Orthorhombic Ag2Al6As3PTe4 from first principles

This crystal was built from AgAl3As2Te2 (P-4m2; itself a constructed crystal) by replacing 25% of the As by P in an ordered pattern.

We optimised the atoms and lattice with plane-wave HSE06 in our DFT code, keeping the symmetry. For comparison we relaxed it with r2SCAN (our DFT code) and the machine-learned potential PET-OMat-S.

Computing times, on virtual CPUs of a shared AMD EPYC server
Method | k-points | One run
HSE06 (our DFT code) | 4×4×4 | 2 min on 6 CPUs
r2SCAN (our DFT code) | 4×4×4 | 3 min on 1 CPU
TPSS (VASP) | 4×4×4 | not given
MGGAC (VASP) | 4×4×4 | not given
HISS (our DFT code) | 3×3×3 | 2.7 min on 2 CPUs
PET-OMat-S | n/a | under 1 s on 1 CPU
One run is the wall time to compute the 16-atom cell from scratch, at fixed geometry with those k-points, plus any analysis of its bands, orbitals and charges, which differs between methods. Semilocal runs correct the energies, forces and stresses of HISS (our DFT code) for a coarse k-mesh, and a single run's time leaves them out.

Spin-orbit coupling is left out of the properties listed below, though the crystal holds Te. The formation energy's elemental references include orthorhombic P. A review of the runs doubts the band gap from LDA (VASP) and LDA (CP2K), as the result may owe much to the strain of another method's geometry.

The crystal is orthorhombic (Fmm2). Its primitive cell in POSCAR format:
Ag2Al6As3PTe4
1.0
-4.1155 4.1164 0
-4.1155 -4.1164 0
4.1155 0 12.4065
Al P As Ag Te
6 1 3 2 4
Direct
0.2536 0.2434 0.497
0.7434 0.7536 0.497
0.1463 0.6463 0.2814
0.6351 0.1351 0.2814
0.3578 0.8578 0.7205
0.8628 0.3628 0.7205
0.4446 0.9446 0.3893
0.9445 0.4445 0.389
0.0544 0.0544 0.6088
0.5544 0.5544 0.6088
0.9967 0.0044 0.0011
0.5044 0.4967 0.0011
0.674 0.174 0.8479
0.176 0.676 0.852
0.8261 0.8261 0.1521
0.3261 0.3261 0.1521

Band gap (eV): HSE06 gives 1.47, r2SCAN gives 1.09
Formation energy (eV/atom): HSE06 gives −0.537, r2SCAN gives −0.510, PET-OMat-S gives −0.406
Volume per atom (Å³): HSE06 gives 26.27, r2SCAN gives 26.23, PET-OMat-S gives 26.86
Bulk modulus (GPa): PET-OMat-S gives 54

In HSE06 the gap is indirect. PBEsol in our DFT code disagrees on the band gap, giving 0.69 eV. Local-orbital LDA in the program CP2K disagrees on the band gap, giving 0.71 eV.

At 0 K, PET-OMat-S finds no imaginary vibration in a supercell of 64 atoms.